Relaxed structures from a DFT study of the aqueous equilibrium [SbCl(OH)2] + H2O ⇌ [SbCl(OH)3]⁻ + H⁺

They can include metastable forms and fragments. Learned potentials proposed many of the starting structures.

A dissolved species (1 Cl, 2 H, 2 O and 1 Sb atoms, singlet), relaxed in B3LYP-D4 in a continuum of water:
6
pbc="F F F"
Sb -0.267 0.55 0.659
Cl -2.024 -1.152 0.3
O 0.061 0.872 -1.287
O 1.25 -0.747 0.54
H -0.485 1.604 -1.623
H 1.465 -1.127 1.41

A dissolved species (1 Cl, 4 H, 3 O and 1 Sb atoms, singlet), relaxed in B3LYP-D4 in a continuum of water:
9
pbc="F F F"
Sb 0.755 -0.433 -0.651
Cl 1.907 -2.547 0.152
O 0.903 0.334 1.206
O -1.082 -1.215 -0.402
O -0.454 1.804 -0.806
H 1.323 -0.297 1.814
H -1.288 -1.382 0.534
H -0.875 1.893 -1.678
H -1.189 1.843 -0.169

A dissolved species (1 Cl, 2 H, 2 O and 1 Sb atoms, singlet), relaxed in B3LYP-D4 in a continuum of water:
6
pbc="F F F"
Sb -1.087 0.028 0.604
Cl -0.941 1.973 -0.908
O 0.724 0.304 1.407
O -0.529 -1.307 -0.779
H 1.452 0.179 0.772
H 0.382 -1.178 -1.095

A dissolved species (1 Cl, 4 H, 3 O and 1 Sb atoms, singlet), relaxed in B3LYP-D4 in a continuum of water:
9
pbc="F F F"
Sb -0.109 0.071 1.082
Cl -2.051 0.499 2.621
O 1.445 -0.634 -0.886
O -0.741 1.442 -0.255
O -1.235 -1.333 0.191
H -0.709 -1.793 -0.485
H 2.375 -0.604 -0.606
H -0.348 2.314 -0.076
H 1.373 0.038 -1.585

A dissolved species with 12 outer waters (1 Cl, 28 H, 15 O and 1 Sb atoms, singlet), relaxed in B3LYP-D4 in a continuum of water:
45
pbc="F F F"
Sb 2.543 -0.695 -0.742
Cl 3.569 -2.98 0.03
O 2.028 -0.449 1.204
O 0.85 -1.646 -1.293
O 1.275 1.243 -0.901
H 2.397 -1.166 1.746
H 0.752 -2.549 -0.885
H 1.066 1.464 -1.863
H 0.379 1.254 -0.445
O 0.4 -3.967 0.06
H -0.235 -3.615 0.728
H 1.253 -4.036 0.519
O 2.653 3.181 0.569
H 2.598 4.023 0.093
H 2.172 2.535 0.003
O -2.896 -1.044 -2.959
H -2.605 -1.154 -2.021
H -3.321 -1.882 -3.193
O 1.509 3.262 3.07
H 2.232 3.199 3.713
H 1.952 3.272 2.185
O -1.558 -2.834 1.67
H -1.359 -2.282 2.471
H -2.279 -3.428 1.931
O 0.44 1.756 -3.347
H 0.174 0.829 -3.578
H -0.384 2.182 -3.013
O -1.773 2.837 -2.04
H -1.581 2.459 -1.153
H -1.741 3.797 -1.918
O -0.961 -1.254 3.807
H -0.584 -0.406 3.461
H -1.755 -0.996 4.3
O -1.721 -1.126 -0.495
H -1.804 -1.745 0.268
H -0.791 -1.252 -0.804
O 0.166 0.912 2.596
H 0.862 0.427 2.083
H 0.612 1.739 2.9
O -1.123 1.392 0.256
H -1.465 0.485 0.045
H -0.783 1.324 1.184
O -0.202 -0.886 -3.748
H -1.169 -0.954 -3.58
H 0.206 -1.226 -2.918

A dissolved species with 12 outer waters (1 Cl, 26 H, 14 O and 1 Sb atoms, singlet), relaxed in B3LYP-D4 in a continuum of water:
42
pbc="F F F"
Sb -0.955 -0.901 3.202
Cl -2.088 1.213 3.765
O 0.86 -0.248 3.684
O -0.906 -0.477 1.243
H 1.25 0.446 3.074
H -0.608 0.446 0.983
O 2.649 1.051 -3.848
H 1.956 0.818 -3.186
H 2.858 0.215 -4.289
O 0.715 -1.92 -0.344
H 0.194 -2.382 -1.018
H 0.058 -1.435 0.224
O 3.163 -0.777 0.721
H 2.424 -1.145 0.201
H 3.143 -1.305 1.555
O 2.772 -2.196 3.096
H 2.218 -2.88 2.655
H 2.114 -1.533 3.408
O -2.721 2.818 -2.755
H -2.477 1.861 -2.805
H -3.662 2.851 -2.986
O -1.899 0.199 -2.752
H -2.11 -0.344 -3.526
H -2.312 -0.262 -1.972
O 2.068 1.458 1.99
H 2.506 0.741 1.472
H 1.33 1.757 1.412
O -2.946 -0.909 -0.514
H -2.242 -0.795 0.173
H -3.086 -1.866 -0.576
O 0.712 0.497 -1.958
H -0.191 0.365 -2.337
H 0.886 -0.332 -1.466
O -2.139 3.57 -0.193
H -2.893 3.344 0.372
H -2.42 3.316 -1.11
O -0.065 1.873 0.314
H -0.806 2.507 0.139
H 0.222 1.519 -0.562
O 1.15 -3.897 1.605
H 0.992 -3.245 0.884
H 0.285 -4.013 2.026

A dissolved species with 12 outer waters (1 Cl, 30 H, 16 O and 1 Sb atoms, singlet), relaxed in B3LYP-D4 in a continuum of water:
48
pbc="F F F"
Sb 1.196 0.159 0.708
Cl 3.827 0.814 0.663
O 1.658 -1.505 1.731
O 1.417 -0.872 -0.993
O 0.01 3.153 -1.045
O -1.08 -0.547 0.915
H 0.965 -1.689 2.413
H 1.493 -0.285 -1.794
H -0.055 3.252 -0.068
H 0.97 3.055 -1.23
H -1.555 0.255 1.28
H -1.504 -0.748 0.028
O -1.14 1.291 -2.61
H -0.815 1.98 -1.969
H -1.725 1.758 -3.225
O -0.624 -2.086 3.243
H -0.669 -3.05 3.04
H -1.014 -1.651 2.459
O -0.11 -2.913 -1.731
H 0.503 -2.158 -1.503
H 0.188 -3.242 -2.592
O -2.103 -1.022 -1.496
H -1.484 -1.747 -1.747
H -1.773 -0.208 -1.953
O 1.524 0.696 -3.211
H 0.57 0.929 -3.171
H 1.984 1.47 -2.818
O -0.504 -4.767 2.521
H -1.32 -5.111 2.128
H 0.089 -4.562 1.751
O -2.148 1.643 1.999
H -1.422 2.312 1.932
H -2.884 2.019 1.493
O -0.105 3.457 1.719
H 0.808 3.29 2.066
H -0.326 4.359 1.997
O 2.44 3.017 2.649
H 2.968 2.437 2.064
H 2.944 3.844 2.697
O 1.21 -3.989 0.547
H 0.715 -3.786 -0.275
H 1.44 -3.098 0.906
O 2.712 2.724 -1.691
H 3.198 2.243 -0.991
H 3.295 3.448 -1.967
O -4.768 -1.557 -1.977
H -3.817 -1.372 -1.791
H -5.177 -1.64 -1.102

A dissolved species (1 Cl, 3 H, 3 O and 1 Sb atoms, charge -1, singlet), relaxed in B3LYP-D4 in a continuum of water:
8
pbc="F F F"
Sb -0.372 0.581 -0.399
Cl -0.04 -1.636 -2.269
O -0.257 1.608 1.381
O 1.595 0.163 -0.104
O -1.058 -0.964 0.727
H -1.083 -1.751 0.156
H -0.643 2.493 1.278
H 1.858 -0.495 -0.77

A dissolved species (1 Cl, 3 H, 3 O and 1 Sb atoms, charge -1, singlet), relaxed in B3LYP-D4 in a continuum of water:
8
pbc="F F F"
Sb -0.06 -0.547 -0.817
Cl -2.723 0.499 -0.329
O -0.254 -1.001 1.158
O 1.942 -0.952 -0.636
O 0.383 1.416 -0.511
H -1.165 -0.784 1.423
H 2.335 -0.53 0.146
H -0.458 1.899 -0.434

A dissolved species (1 Cl, 3 H, 3 O and 1 Sb atoms, charge -1, singlet), relaxed in B3LYP-D4 in a continuum of water:
8
pbc="F F F"
Sb 0.612 -0.104 0.521
Cl 1.435 -2.585 -0.716
O 0.608 0.427 -1.437
O -1.24 -0.953 0.502
O -0.252 1.767 0.758
H 0.927 -0.342 -1.94
H -1.902 -0.251 0.624
H -0.188 2.04 1.688

A dissolved species (1 Cl, 3 H, 3 O and 1 Sb atoms, charge -1, singlet), relaxed in B3LYP-D4 in a continuum of water:
8
pbc="F F F"
Sb -0.557 0.374 -0.435
Cl -1.195 0.923 2.354
O 0.427 -0.457 -2.042
O 1.281 0.904 0.256
O -0.503 -1.511 0.316
H 0.18 0.008 -2.857
H 1.17 1.225 1.168
H -0.803 -1.466 1.24

A dissolved species with 12 outer waters (1 Cl, 27 H, 15 O and 1 Sb atoms, charge -1, singlet), relaxed in B3LYP-D4 in a continuum of water:
44
pbc="F F F"
Sb -0.993 -0.55 -1.453
Cl -3.966 -0.295 -0.821
O -0.874 -1.581 0.275
O 1.059 -0.616 -1.551
O -0.858 1.292 -0.595
H -1.647 -1.464 0.882
H 1.527 -0.368 -0.718
H -1.694 1.815 -0.674
O 2.423 -0.064 0.841
H 3.391 -0.086 0.864
H 2.111 -0.894 1.294
O -3.179 2.743 -1.076
H -2.898 2.919 -2.006
H -3.654 1.886 -1.104
O 2.011 0.889 -3.582
H 2.963 1.012 -3.455
H 1.722 0.299 -2.835
O -2.062 3.168 -3.584
H -1.12 3.116 -3.278
H -2.162 4.06 -3.948
O 0.19 -1.662 4.35
H -0.3 -0.833 4.12
H 0.873 -1.384 4.978
O 1.984 -3.084 -2.168
H 2.782 -2.956 -2.702
H 1.658 -2.166 -1.967
O 0.471 1.719 1.705
H 1.27 1.172 1.538
H -0.047 1.607 0.866
O -2.923 -1.082 2.059
H -3.413 -0.622 1.347
H -2.418 -0.392 2.548
O 1.203 -2.225 1.838
H 0.421 -2.015 1.261
H 0.889 -2.08 2.763
O 0.427 2.903 -2.475
H 1.033 2.285 -2.947
H 0.063 2.353 -1.742
O -1.18 0.546 3.462
H -1.477 1.219 4.093
H -0.552 1.011 2.838
O 2.515 -4.202 0.351
H 2.073 -3.568 0.956
H 2.355 -3.828 -0.545
